Relaxed structures from a DFT study of interstitial B at the metastable form of the coincidence interface of Al-terminated θ-CuAl2(001) with Ta-terminated WC-type TaN(0001)

They can include metastable forms and reference structures, such as a clean host or a free molecule. Learned potentials proposed many of the starting structures, and made any amorphous part.

A slab (Al62BCu31N45Ta60), relaxed in r2SCAN with the first 48 atoms held:
199
Lattice="6.0007 6.0007 0 -12.0015 6.0007 0 0 0 35.87" pbc="T T F"
N 1.967 2.003 13.746
N -9.244 5.205 13.701
N -1.64 5.608 13.749
N 5.959 5.995 13.748
N -4.458 6.418 13.737
N -7.236 7.208 13.728
N -5.248 9.198 13.729
N -0.849 2.811 13.8
N -3.647 3.6 13.75
N 3.955 4.006 13.758
N -6.449 4.395 13.77
N 1.171 4.793 13.791
N 3.167 6.791 13.792
N 0.359 7.603 13.777
N -2.434 8.411 13.771
Ta -2.058 4.021 15.233
Ta -4.83 4.807 15.187
Ta -7.667 5.622 15.172
Ta -0.032 5.969 15.22
Ta -10.415 6.375 15.155
Ta -2.847 6.792 15.186
Ta 1.994 7.993 15.224
Ta -8.406 8.381 15.191
Ta -3.663 9.628 15.174
Ta -6.42 10.367 15.196
Ta -1.217 1.165 15.271
Ta 0.796 3.179 15.269
Ta 2.786 5.175 15.32
Ta -5.641 7.603 15.251
Ta -0.816 8.777 15.311
Cu -6.507 4.689 17.241
Cu -2.725 8.471 17.238
Cu -9.609 7.434 17.337
Cu -5.468 11.582 17.341
Cu -2.266 2.542 17.418
Cu -0.575 4.23 17.422
Al -4.4 3.554 17.631
Al -8.997 4.958 17.6
Al -4.42 6.395 17.588
Al -1.588 6.365 17.612
Al 1.157 6.792 17.597
Al -7.696 9.639 17.56
Al -7.13 7.01 17.697
Al -5.054 9.099 17.7
Al 0.059 1.906 17.804
Al 1.781 4.058 17.799
Al 3.898 6.176 17.794
Al -0.806 8.773 18.719
Ta -1.244 1.205 6.514
Ta 0.756 3.206 6.514
Ta -2.041 4.003 6.514
Ta -4.841 4.802 6.507
Ta 2.757 5.206 6.514
Ta -7.642 5.603 6.5
Ta -0.041 6.003 6.515
Ta -10.445 6.406 6.503
Ta -2.84 6.802 6.507
Ta -5.642 7.604 6.5
Ta 1.959 8.003 6.515
Ta -8.445 8.406 6.504
Ta -0.84 8.802 6.508
Ta -3.642 9.604 6.5
Ta -6.445 10.406 6.504
N 1.955 2.007 7.98
N -0.843 2.805 7.99
N -3.642 3.602 7.987
N 3.955 4.007 7.981
N -6.442 4.402 7.979
N 1.157 4.805 7.99
N -9.245 5.205 7.973
N -1.641 5.603 7.987
N 5.955 6.007 7.98
N -4.442 6.403 7.978
N 3.157 6.805 7.991
N -7.245 7.206 7.973
N 0.358 7.604 7.988
N -2.441 8.404 7.979
N -5.245 9.206 7.974
Ta -1.239 1.199 9.416
Ta 0.762 3.2 9.416
Ta -2.037 3.998 9.415
Ta -4.837 4.797 9.406
Ta 2.762 5.2 9.417
Ta -7.637 5.598 9.396
Ta -0.036 5.998 9.416
Ta -10.44 6.4 9.399
Ta -2.836 6.798 9.405
Ta -5.637 7.599 9.397
Ta 1.964 7.998 9.416
Ta -8.439 8.401 9.401
Ta -0.836 8.798 9.41
Ta -3.637 9.599 9.396
Ta -6.439 10.401 9.402
N -9.241 5.201 10.846
N 1.957 2.007 10.859
N -0.841 2.802 10.879
N -3.64 3.599 10.871
N 3.957 4.005 10.863
N -6.441 4.398 10.862
N 1.161 4.802 10.88
N -1.638 5.601 10.87
N 5.956 6.005 10.86
N -4.441 6.402 10.858
N 3.16 6.801 10.881
N -7.241 7.203 10.851
N 0.36 7.602 10.876
N -2.436 8.402 10.862
N -5.242 9.202 10.851
Ta -1.239 1.201 12.338
Ta 0.761 3.2 12.336
Ta -2.037 3.999 12.325
Ta -4.84 4.798 12.311
Ta 2.763 5.199 12.34
Ta -7.637 5.597 12.295
Ta -0.035 6 12.329
Ta -10.441 6.402 12.293
Ta -2.836 6.801 12.311
Ta -5.639 7.6 12.303
Ta 1.962 7.997 12.33
Ta -8.439 8.402 12.305
Ta -0.837 8.799 12.333
Ta -3.636 9.598 12.295
Ta -6.441 10.401 12.306
Cu -3.444 1.902 19.333
Cu -8.833 8.335 19.343
Cu -6.389 10.769 19.313
Cu -5.945 5.191 19.447
Cu 0.032 5.393 19.357
Cu -3.203 7.87 19.428
Al -1.934 3.876 19.84
Al -10.273 6.229 19.897
Al -1.16 1.071 20.363
Al 0.883 3.113 20.396
Al -8.3 4.275 20.608
Al -5.137 9.039 20.611
Al -5.152 3.088 20.738
Al 3.744 4.219 20.721
Al -3.873 5.831 20.719
Al 1.902 6.053 20.741
Al -7.073 7.122 20.657
Al -1.11 7.134 20.754
Cu -6.06 11.162 21.64
Cu -3.076 2.155 21.689
Cu -0.188 5.054 21.724
Cu -9.168 8.056 21.7
Cu -6.141 5.106 21.818
Cu -3.145 8.093 21.792
Al 0.834 1.174 22.868
Al -1.077 3.043 22.912
Al 3.845 6.092 22.911
Al -7.087 9.038 22.901
Al -4.044 10.178 22.901
Al 1.875 4.128 22.962
Al -4.068 4.162 23.021
Al -2.205 6.042 23.032
Al -8.184 6.06 23.022
Al -5.168 7.116 22.966
Al 0.796 7.162 22.973
Al -1.128 9.08 22.985
Cu -6.12 11.129 24.018
Cu -3.111 2.099 24.12
Cu -9.138 8.12 24.141
Cu -6.147 5.093 24.237
Cu -0.162 5.1 24.162
Cu -3.143 8.088 24.213
Al -5.258 9.02 25.068
Al -5.169 3.013 25.231
Al 1.88 6.048 25.197
Al -10.063 6.112 25.246
Al -1.048 1.165 25.276
Al 0.835 3.083 25.342
Al -8.266 4.137 25.342
Al -2.151 4.133 25.3
Al 3.84 4.142 25.251
Al -1.127 7.13 25.335
Al -4.108 6.023 25.403
Al -7.129 7.115 25.386
Cu -6.038 11.035 26.352
Cu -3.161 1.952 26.647
Cu -3.449 8.14 26.638
Cu -6.188 4.918 26.696
Cu -9.07 8.159 26.696
Cu -0.078 5.146 26.782
Al -1.117 2.931 27.547
Al -3.841 4.108 27.48
Al -8.291 5.949 27.515
Al 0.363 7.734 27.524
Al -2.193 6.221 27.747
Al -5.705 8.887 27.711
Cu 4.532 6.457 27.832
Al -11.037 6.863 27.771
Al 2.146 5.949 27.91
Al -1.671 9.305 27.928
Al 1.363 3.489 28.063
Al 3.996 4.058 28.064
Al -4.95 6.413 28.083
B -6.062 10.961 28.432
Al -4.018 10.543 28.922
Al -3.479 8.045 29.402

A slab (Al62BCu31N45Ta60), relaxed in r2SCAN with the first 48 atoms held:
199
Lattice="6.0007 6.0007 0 -12.0015 6.0007 0 0 0 35.87" pbc="T T F"
N 1.967 2.003 13.746
N -9.244 5.205 13.701
N -1.64 5.608 13.749
N 5.959 5.995 13.748
N -4.458 6.418 13.737
N -7.236 7.208 13.728
N -5.248 9.198 13.729
N -0.849 2.811 13.8
N -3.647 3.6 13.75
N 3.955 4.006 13.758
N -6.449 4.395 13.77
N 1.171 4.793 13.791
N 3.167 6.791 13.792
N 0.359 7.603 13.777
N -2.434 8.411 13.771
Ta -2.058 4.021 15.233
Ta -4.83 4.807 15.187
Ta -7.667 5.622 15.172
Ta -0.032 5.969 15.22
Ta -10.415 6.375 15.155
Ta -2.847 6.792 15.186
Ta 1.994 7.993 15.224
Ta -8.406 8.381 15.191
Ta -3.663 9.628 15.174
Ta -6.42 10.367 15.196
Ta -1.217 1.165 15.271
Ta 0.796 3.179 15.269
Ta 2.786 5.175 15.32
Ta -5.641 7.603 15.251
Ta -0.816 8.777 15.311
Cu -6.507 4.689 17.241
Cu -2.725 8.471 17.238
Cu -9.609 7.434 17.337
Cu -5.468 11.582 17.341
Cu -2.266 2.542 17.418
Cu -0.575 4.23 17.422
Al -4.4 3.554 17.631
Al -8.997 4.958 17.6
Al -4.42 6.395 17.588
Al -1.588 6.365 17.612
Al 1.157 6.792 17.597
Al -7.696 9.639 17.56
Al -7.13 7.01 17.697
Al -5.054 9.099 17.7
Al 0.059 1.906 17.804
Al 1.781 4.058 17.799
Al 3.898 6.176 17.794
Al -0.806 8.773 18.719
Ta -1.244 1.205 6.514
Ta 0.756 3.206 6.514
Ta -2.042 4.003 6.514
Ta -4.841 4.802 6.507
Ta 2.757 5.206 6.514
Ta -7.642 5.603 6.5
Ta -0.041 6.003 6.515
Ta -10.445 6.406 6.503
Ta -2.84 6.802 6.507
Ta -5.642 7.604 6.5
Ta 1.959 8.003 6.515
Ta -8.445 8.406 6.504
Ta -0.84 8.802 6.508
Ta -3.642 9.604 6.5
Ta -6.445 10.406 6.504
N 1.955 2.007 7.98
N -0.843 2.805 7.99
N -3.642 3.602 7.987
N 3.955 4.007 7.981
N -6.442 4.402 7.979
N 1.157 4.805 7.99
N -9.245 5.205 7.973
N -1.641 5.603 7.987
N 5.955 6.007 7.98
N -4.442 6.403 7.978
N 3.157 6.805 7.99
N -7.245 7.206 7.973
N 0.358 7.604 7.988
N -2.441 8.404 7.979
N -5.245 9.206 7.973
Ta -1.239 1.199 9.416
Ta 0.762 3.2 9.416
Ta -2.037 3.998 9.415
Ta -4.837 4.797 9.405
Ta 2.762 5.2 9.417
Ta -7.637 5.598 9.396
Ta -0.036 5.998 9.416
Ta -10.44 6.4 9.399
Ta -2.836 6.798 9.405
Ta -5.637 7.599 9.397
Ta 1.964 7.998 9.416
Ta -8.439 8.401 9.401
Ta -0.836 8.798 9.409
Ta -3.637 9.599 9.396
Ta -6.439 10.401 9.401
N -9.241 5.201 10.846
N 1.957 2.007 10.859
N -0.841 2.802 10.879
N -3.64 3.599 10.87
N 3.957 4.005 10.863
N -6.441 4.397 10.861
N 1.161 4.802 10.88
N -1.638 5.601 10.87
N 5.955 6.005 10.86
N -4.441 6.402 10.858
N 3.16 6.801 10.881
N -7.241 7.203 10.851
N 0.36 7.602 10.875
N -2.436 8.402 10.862
N -5.242 9.202 10.851
Ta -1.239 1.2 12.337
Ta 0.761 3.2 12.336
Ta -2.037 3.998 12.325
Ta -4.84 4.797 12.311
Ta 2.763 5.199 12.34
Ta -7.637 5.597 12.295
Ta -0.035 6 12.329
Ta -10.441 6.402 12.293
Ta -2.837 6.801 12.311
Ta -5.639 7.6 12.303
Ta 1.962 7.997 12.33
Ta -8.439 8.402 12.305
Ta -0.837 8.799 12.333
Ta -3.636 9.598 12.295
Ta -6.441 10.4 12.306
Cu -3.443 1.915 19.341
Cu 0.056 5.388 19.349
Cu -8.83 8.34 19.346
Cu -6.388 10.773 19.322
Cu -5.939 5.165 19.449
Cu -3.211 7.865 19.421
Al -1.902 3.864 19.829
Al -10.27 6.23 19.89
Al -1.158 1.061 20.364
Al 0.897 3.102 20.398
Al -8.316 4.282 20.602
Al -5.161 9.02 20.614
Al -3.888 5.823 20.709
Al 1.919 6.049 20.731
Al -7.09 7.093 20.656
Al -1.115 7.106 20.736
Al -5.176 3.064 20.759
Al 3.76 4.204 20.757
Cu -3.073 2.155 21.699
Cu -0.167 5.037 21.713
Cu -9.164 8.039 21.712
Cu -6.057 11.146 21.663
Cu -6.143 5.09 21.83
Cu -3.155 8.093 21.761
Al 0.829 1.151 22.879
Al -1.059 3.04 22.921
Al 3.855 6.076 22.919
Al 1.89 4.098 22.963
Al -4.09 4.156 23.032
Al -2.192 6.011 22.997
Al -8.174 6.051 23.024
Al -5.182 7.109 22.968
Al 0.795 7.153 22.968
Al -7.083 9.02 22.951
Al -1.134 9.071 22.952
Al -4.067 10.149 22.957
Cu -3.128 2.091 24.111
Cu -3.152 8.068 24.134
Cu -6.139 11.096 24.071
Cu -0.137 5.091 24.159
Cu -9.131 8.075 24.173
Cu -6.184 5.068 24.274
Al -10.112 6.034 25.171
Al 1.964 5.997 25.178
Al -5.227 9.015 25.245
Al -1.088 1.145 25.281
Al -5.171 3.02 25.274
Al 0.817 3.053 25.311
Al -2.175 4.119 25.263
Al 3.896 4.071 25.297
Al -4.124 5.971 25.313
Al -1.112 7.13 25.258
Al -2.265 10.075 25.35
Al -7.116 7.088 25.489
Cu -3.208 7.978 26.529
Cu -6.074 11.055 26.53
Cu -3.229 2.05 26.6
Cu -6.3 4.926 26.725
Cu -0.046 5.186 26.745
Cu -9.056 8.148 26.735
Al 0.765 1.148 27.487
Al -8.826 5.78 27.535
Al -2.314 5.829 27.48
Al 0.216 7.707 27.523
Al -1.227 3.104 27.611
Cu 4.436 6.624 27.742
Al -4.854 6.769 27.787
Al -4.18 4.006 27.878
Al 2.141 6.025 27.92
Al -4.794 9.496 27.884
Al 1.396 3.593 27.997
Al 4.141 4.191 28.04
Al -2.073 9.34 28.085
Al -7.177 7.764 28.499
B -6.082 3.487 28.622
Al -6.627 5.366 29.274

A slab (Al62BCu31N45Ta60), relaxed in r2SCAN with the first 48 atoms held:
199
Lattice="6.0007 6.0007 0 -12.0015 6.0007 0 0 0 35.87" pbc="T T F"
N 1.967 2.003 13.746
N -9.244 5.205 13.701
N -1.64 5.608 13.749
N 5.959 5.995 13.748
N -4.458 6.418 13.737
N -7.236 7.208 13.728
N -5.248 9.198 13.729
N -0.849 2.811 13.8
N -3.647 3.6 13.75
N 3.955 4.006 13.758
N -6.449 4.395 13.77
N 1.171 4.793 13.791
N 3.167 6.791 13.792
N 0.359 7.603 13.777
N -2.434 8.411 13.771
Ta -2.058 4.021 15.233
Ta -4.83 4.807 15.187
Ta -7.667 5.622 15.172
Ta -0.032 5.969 15.22
Ta -10.415 6.375 15.155
Ta -2.847 6.792 15.186
Ta 1.994 7.993 15.224
Ta -8.406 8.381 15.191
Ta -3.663 9.628 15.174
Ta -6.42 10.367 15.196
Ta -1.217 1.165 15.271
Ta 0.796 3.179 15.269
Ta 2.786 5.175 15.32
Ta -5.641 7.603 15.251
Ta -0.816 8.777 15.311
Cu -6.507 4.689 17.241
Cu -2.725 8.471 17.238
Cu -9.609 7.434 17.337
Cu -5.468 11.582 17.341
Cu -2.266 2.542 17.418
Cu -0.575 4.23 17.422
Al -4.4 3.554 17.631
Al -8.997 4.958 17.6
Al -4.42 6.395 17.588
Al -1.588 6.365 17.612
Al 1.157 6.792 17.597
Al -7.696 9.639 17.56
Al -7.13 7.01 17.697
Al -5.054 9.099 17.7
Al 0.059 1.906 17.804
Al 1.781 4.058 17.799
Al 3.898 6.176 17.794
Al -0.806 8.773 18.719
Ta -1.244 1.205 6.514
Ta 0.756 3.205 6.514
Ta -2.041 4.003 6.514
Ta -4.84 4.802 6.507
Ta 2.757 5.205 6.514
Ta -7.642 5.603 6.5
Ta -0.041 6.003 6.515
Ta -10.445 6.406 6.503
Ta -2.84 6.802 6.507
Ta -5.642 7.604 6.5
Ta 1.959 8.003 6.515
Ta -8.445 8.406 6.504
Ta -0.84 8.802 6.508
Ta -3.642 9.604 6.5
Ta -6.445 10.406 6.504
N 1.955 2.007 7.98
N -0.843 2.804 7.99
N -3.642 3.602 7.987
N 3.955 4.007 7.981
N -6.442 4.402 7.979
N 1.157 4.805 7.99
N -9.245 5.205 7.973
N -1.641 5.603 7.987
N 5.955 6.007 7.98
N -4.442 6.403 7.978
N 3.157 6.805 7.99
N -7.245 7.206 7.973
N 0.358 7.604 7.988
N -2.441 8.404 7.979
N -5.245 9.206 7.974
Ta -1.239 1.199 9.416
Ta 0.762 3.2 9.416
Ta -2.037 3.998 9.415
Ta -4.837 4.797 9.406
Ta 2.762 5.2 9.417
Ta -7.637 5.598 9.396
Ta -0.036 5.998 9.416
Ta -10.44 6.4 9.399
Ta -2.836 6.798 9.406
Ta -5.637 7.599 9.397
Ta 1.964 7.998 9.416
Ta -8.439 8.401 9.401
Ta -0.836 8.798 9.41
Ta -3.637 9.599 9.396
Ta -6.439 10.401 9.402
N -9.241 5.201 10.847
N 1.957 2.006 10.859
N -0.841 2.802 10.879
N -3.64 3.599 10.87
N 3.957 4.005 10.863
N -6.441 4.397 10.861
N 1.161 4.802 10.88
N -1.638 5.601 10.87
N 5.956 6.005 10.86
N -4.441 6.402 10.858
N 3.16 6.801 10.881
N -7.241 7.203 10.851
N 0.36 7.602 10.875
N -2.436 8.402 10.862
N -5.242 9.202 10.852
Ta -1.239 1.201 12.338
Ta 0.761 3.2 12.336
Ta -2.037 3.998 12.325
Ta -4.84 4.797 12.311
Ta 2.763 5.199 12.34
Ta -7.637 5.597 12.295
Ta -0.035 6 12.329
Ta -10.441 6.402 12.293
Ta -2.836 6.801 12.311
Ta -5.638 7.6 12.303
Ta 1.962 7.996 12.33
Ta -8.439 8.402 12.305
Ta -0.836 8.799 12.333
Ta -3.636 9.598 12.295
Ta -6.441 10.4 12.306
Cu -3.434 1.898 19.337
Cu 0.054 5.395 19.339
Cu -8.817 8.338 19.349
Cu -6.38 10.778 19.327
Cu -5.936 5.19 19.442
Cu -3.221 7.882 19.433
Al -1.916 3.876 19.823
Al -10.266 6.223 19.916
Al -1.131 1.063 20.37
Al 0.896 3.112 20.389
Al -8.285 4.283 20.609
Al -5.139 9.06 20.647
Al -5.152 3.096 20.734
Al -3.858 5.818 20.704
Al 1.922 6.038 20.733
Al -7.057 7.12 20.656
Al -1.109 7.123 20.735
Al 3.779 4.201 20.759
Cu -3.059 2.163 21.676
Cu -0.184 5.047 21.696
Cu -9.168 8.03 21.702
Cu -6.061 11.15 21.696
Cu -6.118 5.112 21.825
Cu -3.133 8.1 21.786
Al 0.829 1.13 22.915
Al -1.05 3.039 22.904
Al 1.873 4.119 22.912
Al 3.887 6.081 22.932
Al 0.787 7.191 22.927
Al -4.062 4.175 23.036
Al -8.152 6.049 23.022
Al -2.178 6.032 23.011
Al -5.154 7.122 22.979
Al -7.049 9.068 22.966
Al -1.104 9.097 22.97
Al -4.046 10.197 22.954
Cu -3.096 2.113 24.082
Cu -0.143 5.092 24.148
Cu -9.128 8.121 24.096
Cu -3.108 8.077 24.172
Cu -6.115 11.121 24.187
Cu -6.112 5.131 24.278
Al 1.915 6.066 25.049
Al -5.122 9.082 25.159
Al -1.091 1.09 25.347
Al -5.148 3.046 25.279
Al 0.77 3.026 25.288
Al -2.107 4.095 25.309
Al 3.814 4.17 25.32
Al -10.053 6.046 25.299
Al -1.062 7.158 25.28
Al -8.133 4.125 25.354
Al -4.035 6.026 25.423
Al -7.085 7.185 25.376
Cu -9.198 8.133 26.45
Cu -3.131 1.937 26.632
Cu -3.184 8.072 26.594
Cu -6.04 10.871 26.738
Cu 0.043 5.075 26.762
Cu -6.09 5.164 26.768
Al -3.849 4.032 27.5
Al 2.48 5.677 27.534
Al 0.523 7.477 27.469
Al -1.095 2.954 27.591
Al -3.739 10.351 27.573
Al -2.031 6.097 27.663
Al -5.623 8.5 27.661
Al -7.974 6.368 27.896
Cu 4.669 6.549 27.861
Al -10.888 6.829 27.929
Al -1.258 9.302 27.911
Al -7.911 9.67 28.145
Al 1.394 3.453 28.229
Al -4.613 6.269 28.431
B -9.172 7.969 28.585
Al -3.282 8.286 29.257

A slab (Al62BCu31N45Ta60), relaxed in r2SCAN with the first 48 atoms held:
199
Lattice="6.0007 6.0007 0 -12.0015 6.0007 0 0 0 35.87" pbc="T T F"
N 1.967 2.003 13.746
N -9.244 5.205 13.701
N -1.64 5.608 13.749
N 5.959 5.995 13.748
N -4.458 6.418 13.737
N -7.236 7.208 13.728
N -5.248 9.198 13.729
N -0.849 2.811 13.8
N -3.647 3.6 13.75
N 3.955 4.006 13.758
N -6.449 4.395 13.77
N 1.171 4.793 13.791
N 3.167 6.791 13.792
N 0.359 7.603 13.777
N -2.434 8.411 13.771
Ta -2.058 4.021 15.233
Ta -4.83 4.807 15.187
Ta -7.667 5.622 15.172
Ta -0.032 5.969 15.22
Ta -10.415 6.375 15.155
Ta -2.847 6.792 15.186
Ta 1.994 7.993 15.224
Ta -8.406 8.381 15.191
Ta -3.663 9.628 15.174
Ta -6.42 10.367 15.196
Ta -1.217 1.165 15.271
Ta 0.796 3.179 15.269
Ta 2.786 5.175 15.32
Ta -5.641 7.603 15.251
Ta -0.816 8.777 15.311
Cu -6.507 4.689 17.241
Cu -2.725 8.471 17.238
Cu -9.609 7.434 17.337
Cu -5.468 11.582 17.341
Cu -2.266 2.542 17.418
Cu -0.575 4.23 17.422
Al -4.4 3.554 17.631
Al -8.997 4.958 17.6
Al -4.42 6.395 17.588
Al -1.588 6.365 17.612
Al 1.157 6.792 17.597
Al -7.696 9.639 17.56
Al -7.13 7.01 17.697
Al -5.054 9.099 17.7
Al 0.059 1.906 17.804
Al 1.781 4.058 17.799
Al 3.898 6.176 17.794
Al -0.806 8.773 18.719
Ta -1.244 1.205 6.514
Ta 0.756 3.206 6.514
Ta -2.042 4.003 6.514
Ta -4.841 4.802 6.507
Ta 2.757 5.206 6.514
Ta -7.642 5.603 6.5
Ta -0.041 6.003 6.515
Ta -10.445 6.406 6.503
Ta -2.84 6.802 6.507
Ta -5.642 7.604 6.5
Ta 1.959 8.003 6.515
Ta -8.445 8.406 6.504
Ta -0.84 8.802 6.508
Ta -3.642 9.604 6.5
Ta -6.445 10.406 6.504
N 1.955 2.007 7.98
N -0.843 2.805 7.99
N -3.642 3.602 7.987
N 3.955 4.007 7.981
N -6.442 4.402 7.979
N 1.157 4.805 7.99
N -9.245 5.205 7.973
N -1.641 5.603 7.987
N 5.955 6.007 7.98
N -4.442 6.403 7.978
N 3.157 6.805 7.99
N -7.245 7.206 7.973
N 0.358 7.604 7.988
N -2.441 8.404 7.979
N -5.245 9.206 7.974
Ta -1.239 1.199 9.416
Ta 0.762 3.2 9.416
Ta -2.037 3.998 9.415
Ta -4.837 4.797 9.405
Ta 2.762 5.2 9.417
Ta -7.637 5.598 9.396
Ta -0.036 5.998 9.416
Ta -10.44 6.4 9.399
Ta -2.836 6.798 9.405
Ta -5.637 7.599 9.397
Ta 1.964 7.998 9.416
Ta -8.439 8.401 9.401
Ta -0.836 8.798 9.409
Ta -3.637 9.599 9.396
Ta -6.439 10.401 9.402
N -9.241 5.202 10.846
N 1.957 2.007 10.859
N -0.841 2.802 10.879
N -3.64 3.599 10.87
N 3.957 4.005 10.863
N -6.441 4.398 10.861
N 1.161 4.802 10.88
N -1.638 5.601 10.87
N 5.956 6.005 10.86
N -4.441 6.402 10.858
N 3.16 6.801 10.881
N -7.241 7.203 10.851
N 0.36 7.602 10.875
N -2.436 8.402 10.861
N -5.242 9.202 10.851
Ta -1.239 1.201 12.338
Ta 0.761 3.2 12.336
Ta -2.037 3.999 12.325
Ta -4.84 4.798 12.311
Ta 2.763 5.2 12.34
Ta -7.637 5.597 12.295
Ta -0.035 6 12.329
Ta -10.441 6.402 12.293
Ta -2.836 6.801 12.311
Ta -5.639 7.6 12.303
Ta 1.962 7.997 12.33
Ta -8.439 8.402 12.305
Ta -0.837 8.799 12.333
Ta -3.636 9.598 12.295
Ta -6.441 10.4 12.306
Cu -3.442 1.901 19.334
Cu 0.033 5.397 19.346
Cu -8.811 8.319 19.343
Cu -6.386 10.766 19.306
Cu -3.198 7.87 19.433
Cu -5.952 5.177 19.46
Al -1.925 3.871 19.849
Al -10.265 6.212 19.903
Al -1.144 1.062 20.36
Al 0.9 3.104 20.375
Al -8.288 4.278 20.617
Al -5.127 9.047 20.614
Al 3.769 4.195 20.73
Al -3.882 5.834 20.716
Al 1.917 6.028 20.715
Al -7.044 7.115 20.666
Al -5.163 3.086 20.754
Al -1.107 7.13 20.752
Cu -6.053 11.15 21.636
Cu -3.08 2.138 21.68
Cu -0.184 5.041 21.699
Cu -9.154 8.028 21.697
Cu -3.138 8.097 21.798
Cu -6.129 5.104 21.854
Al 0.823 1.157 22.857
Al -1.08 3.029 22.872
Al 1.868 4.099 22.916
Al 3.857 6.07 22.891
Al 0.786 7.15 22.947
Al -7.045 9.015 22.899
Al -4.038 10.194 22.914
Al -4.075 4.162 23.031
Al -2.206 6.038 23.011
Al -5.151 7.103 22.984
Al -1.129 9.099 22.999
Al -8.148 6.049 23.054
Cu -6.109 11.128 24.045
Cu -3.122 2.075 24.094
Cu -0.158 5.089 24.129
Cu -9.129 8.086 24.111
Cu -3.137 8.1 24.201
Cu -6.148 5.118 24.319
Al 3.814 4.169 25.129
Al -5.226 9.056 25.087
Al -5.168 2.977 25.216
Al -2.177 4.141 25.204
Al -10.077 6.045 25.22
Al 1.857 6.028 25.208
Al -1.101 1.105 25.259
Al 0.748 3.043 25.266
Al -1.14 7.124 25.3
Al -8.186 4.121 25.441
Al -4.116 6.041 25.435
Al -7.176 7.078 25.62
Cu -6.103 10.949 26.505
Cu -3.252 1.909 26.614
Cu -3.379 8.132 26.615
Cu -9.272 8.192 26.554
Cu -0.139 5.123 26.703
Cu -6.066 4.791 26.785
Al -3.729 4.095 27.435
Al 0.762 1.005 27.522
Al -1.231 2.939 27.517
Al 0.361 7.653 27.475
Al -3.913 10.524 27.633
Al -2.134 6.26 27.74
Cu 4.397 6.44 27.671
B -7.612 7.905 27.749
Al -5.701 8.708 27.687
Al 3.957 4.008 27.838
Al 1.242 3.503 28.017
Al 2.104 5.896 28.016
Al -1.565 9.198 28.071
Al -7.789 5.918 28.175
Al -4.801 6.295 28.251
Al -3.633 8.318 29.342
